Relaxed surfaces of KBiIrMgO6 (R3)

Miller indices refer to the conventional cell with roughly a = 5.6 Å, c = 14.1 Å. A slab's termination, or an adsorbate's site, needn't be the most stable one. Unless it was free, the lattice is the bulk crystal's, which may come from another functional.

A (0001) slab (6 Bi, 6 Ir, 6 K, 6 Mg and 36 O atoms), relaxed in r2SCAN with the first 20 atoms held:
60
Lattice="5.5731 0 0 -0.0004 9.6366 0 0 0 28.464" pbc="T T F"
Mg 2.797 1.647 12.472
Mg 0.01 6.466 12.472
O 4.411 2.188 13.593
O 1.515 2.765 13.593
O 5.246 4.803 13.59
O 1.624 7.006 13.593
O 4.301 7.583 13.593
O 2.459 9.621 13.59
Bi 0.01 0.048 14.086
Bi 2.796 4.866 14.086
Ir 0.01 3.257 14.668
Ir 2.797 8.075 14.668
O 0.196 1.621 15.715
O 4.076 3.914 15.717
O 1.339 4.237 15.711
O 2.982 6.44 15.715
O 1.289 8.732 15.717
O 4.126 9.055 15.711
K 2.797 1.653 15.992
K 0.01 6.471 15.992
Mg 0.007 3.229 8.216
Mg 2.794 8.047 8.216
O 5.182 1.515 8.757
O 1.689 3.729 8.771
O 4.324 4.451 8.777
O 2.396 6.334 8.757
O 4.475 8.547 8.771
O 1.538 9.27 8.777
Bi 2.783 1.611 9.395
Bi 5.57 6.43 9.395
Ir 0.008 0.025 9.911
Ir 2.795 4.843 9.911
O 4.049 0.678 10.96
O 1.318 1.041 10.965
O 3.002 3.224 10.961
O 1.262 5.496 10.96
O 4.104 5.86 10.965
O 0.216 8.043 10.962
K 0.006 3.249 11.399
K 2.793 8.067 11.399
Mg 0.019 0.057 17.211
Mg 2.806 4.876 17.211
O 2.295 3.177 18.245
O 5.082 7.995 18.245
O 1.725 0.436 18.271
O 4.36 1.329 18.252
O 4.512 5.254 18.271
O 1.573 6.148 18.252
Bi 0.02 3.288 19.02
Bi 2.807 8.106 19.02
Ir 2.81 1.669 19.342
Ir 0.023 6.487 19.343
O 3.181 0.122 20.397
O 1.3 2.117 20.387
O 3.969 2.762 20.38
O 0.394 4.94 20.397
O 4.087 6.936 20.387
O 1.182 7.58 20.38
K 0.027 0.067 21.224
K 2.813 4.886 21.224

A (01-12) slab (4 Bi, 4 Ir, 4 K, 4 Mg and 24 O atoms, net moment 0.2 μB), relaxed in r2SCAN with the first 17 atoms held:
40
Lattice="5.5731 0 0 0.0021 5.6915 0 0 0 31.4328" pbc="T T F"
Bi 2.79 3.543 11.981
O 1.508 1.946 13.434
O 1.333 4.526 13.42
Ir 0.004 3.111 13.637
Mg 2.791 0.39 13.721
O 4.07 4.348 13.689
O 4.405 1.62 13.909
O 0.19 3.049 15.578
O 2.453 0.371 15.724
K 2.791 3.295 15.708
Bi 0.003 0.815 15.953
O 4.12 1.799 17.392
O 4.297 4.91 17.406
Ir 2.791 0.384 17.609
O 1.284 1.62 17.662
Mg 0.006 3.354 17.693
O 1.621 4.584 17.882
O 2.69 0.22 7.675
Bi 0.027 0.185 8.241
O 4.264 1.475 9.434
O 4.257 4.553 9.371
Ir 2.785 0.182 9.482
O 1.284 1.479 9.53
O 1.292 4.553 9.49
Mg 5.539 3.029 9.837
O 2.865 5.687 11.486
K 5.56 0.329 11.719
O 5.22 3.108 11.754
O 2.979 0.35 19.521
K 0.012 0.594 19.731
O 5.293 3.386 19.754
Bi 2.797 3.755 20.031
O 1.382 4.796 21.422
Mg 2.8 0.695 21.455
O 1.505 2.216 21.508
Ir 5.551 3.404 21.687
O 4.023 4.696 21.653
O 4.245 2.044 21.809
O 0.124 3.562 23.495
K 2.804 3.469 23.64

A (10-17) slab (12 Bi, 12 Ir, 12 K, 12 Mg and 72 O atoms), relaxed in r2SCAN with the first 48 atoms held:
120
Lattice="11.1319 0 0 -2.7901 12.1984 0 0 0 27.3594" pbc="T T F"
O 1.477 8.698 11.491
O 7.043 8.698 11.491
Mg 2.753 0.344 11.879
Mg 8.319 0.344 11.879
O 1.241 4.482 12.03
O 6.807 4.482 12.03
O 4.078 4.775 12.156
O 9.644 4.775 12.156
O -0.362 10.57 12.272
O 5.204 10.57 12.272
Ir -0.035 8.727 12.669
Ir 5.531 8.727 12.669
Bi 2.743 10.433 12.749
Bi 8.309 10.433 12.749
O 0.151 6.816 13.009
O 5.717 6.816 13.009
O 4.362 0.412 13.119
O 9.928 0.412 13.119
O 1.477 0.953 13.347
O 7.043 0.953 13.347
K 2.748 6.732 13.272
K 8.314 6.732 13.272
Mg -0.037 4.797 13.735
Mg 5.529 4.797 13.735
O -1.548 8.935 13.886
O 4.017 8.935 13.886
O 1.288 9.228 14.012
O 6.854 9.228 14.012
O -0.362 2.825 14.128
O 5.204 2.825 14.128
Ir -0.035 0.982 14.524
Ir 5.531 0.982 14.524
Bi 2.743 2.688 14.605
Bi 8.309 2.688 14.605
O 2.927 11.269 14.864
O 8.493 11.269 14.864
O 1.572 4.865 14.975
O 7.138 4.865 14.975
K -0.042 11.186 15.127
K 5.524 11.186 15.127
O 4.253 5.406 15.203
O 9.819 5.406 15.203
Mg 2.739 9.25 15.591
Mg 8.305 9.25 15.591
O 4.018 1.19 15.741
O 9.584 1.19 15.741
O 1.288 1.483 15.868
O 6.854 1.483 15.868
O -1.263 11.632 7.951
O 4.303 11.632 7.95
O 5.191 1.415 8.504
O 10.757 1.415 8.505
Mg 0.045 3.235 8.684
Mg 5.611 3.235 8.684
Bi 2.902 1.37 9.028
Bi 8.468 1.37 9.028
Ir 2.889 11.697 9.1
Ir 8.455 11.697 9.1
O 2.721 9.819 9.167
O 8.287 9.819 9.167
O 1.71 3.78 9.304
O 7.276 3.78 9.304
K -0.01 9.788 9.382
K 5.556 9.788 9.382
O 4.37 4.305 9.591
O 9.936 4.305 9.591
O 1.165 11.978 10.095
O 6.731 11.978 10.095
Mg 2.777 8.115 10.238
Mg 8.343 8.115 10.238
O 1.255 0.468 10.308
O 6.821 0.468 10.308
O 2.423 6.187 10.374
O 7.989 6.187 10.374
Ir 2.805 4.302 10.767
Ir 8.371 4.302 10.767
Bi 0.051 5.947 10.919
Bi 5.617 5.947 10.919
O 3.037 2.309 11.01
O 8.603 2.309 11.01
O -1.146 8.186 11.199
O 4.419 8.186 11.199
K -0.013 2.276 11.564
K 5.553 2.276 11.564
O 2.365 7.271 16.005
O 7.931 7.271 16.005
Ir 2.752 5.421 16.385
Ir 8.318 5.421 16.385
O 2.938 3.466 16.715
O 8.504 3.466 16.715
Bi 0.004 7.059 16.738
Bi 5.57 7.06 16.738
O -1.139 9.284 16.751
O 4.427 9.284 16.751
O 1.509 10.205 17.136
O 7.075 10.205 17.136
Mg 2.856 1.313 17.333
Mg 8.422 1.313 17.333
K -0.065 3.377 17.292
K 5.501 3.377 17.292
O 1.304 5.554 17.622
O 6.87 5.554 17.622
O 3.999 5.899 17.748
O 9.565 5.899 17.748
O -0.884 11.76 17.82
O 4.682 11.76 17.82
Ir -0.231 9.967 18.271
Ir 5.335 9.967 18.271
O 4.465 1.128 18.484
O 10.031 1.128 18.484
Bi 2.52 11.479 18.524
Bi 8.086 11.48 18.524
O 0.344 8.154 18.559
O 5.911 8.154 18.559
O -1.758 9.84 19.334
O 3.808 9.84 19.334
K 2.693 7.437 19.389
K 8.259 7.437 19.389
O 0.835 10.657 19.654
O 6.4 10.657 19.654

A (11-20) slab (4 Bi, 4 Ir, 4 K, 4 Mg and 24 O atoms, net moment 2 μB), relaxed in r2SCAN with the first 16 atoms held:
40
Lattice="5.6915 0 0 0.2371 7.9444 0 0 0 26.9323" pbc="T T F"
O 0.137 4.054 11.737
Bi 3.309 0.31 12.074
Mg 0.156 2.05 12.075
K 3.061 4.038 12.074
Ir 5.842 5.938 12.074
O 5.779 7.88 12.259
O 4.114 2.019 13.353
O 1.565 5.722 13.403
O 4.677 5.736 13.579
O 1.386 2.239 13.689
O 2.865 0.083 14.523
K 0.097 0.067 14.86
Ir 2.878 1.967 14.861
Bi 0.582 4.283 14.86
Mg 3.121 6.023 14.862
O 2.816 3.909 15.046
O 1.603 2.237 7.907
O 4.44 2.243 8.104
K 0.058 0.118 8.96
O 2.908 0.051 9.065
Ir 2.972 1.958 9.12
Bi 0.562 3.682 9.401
O 2.739 4.05 9.357
Mg 2.973 6.047 9.623
O 1.38 2.006 10.469
O 1.284 6.092 10.559
O 4.177 1.81 10.715
O 4.317 6.224 10.952
O 1.319 5.953 16.141
O 4.235 1.736 16.258
O 1.702 1.792 16.324
O 4.354 6.324 16.417
Mg 0.135 2.042 17.33
O 0.213 4.027 17.519
K 3.097 4.027 17.722
Bi 3.67 7.864 17.655
Ir 0.315 5.977 17.832
O 5.539 0.135 17.997
O 1.726 6.004 18.852
O 4.51 5.998 18.87
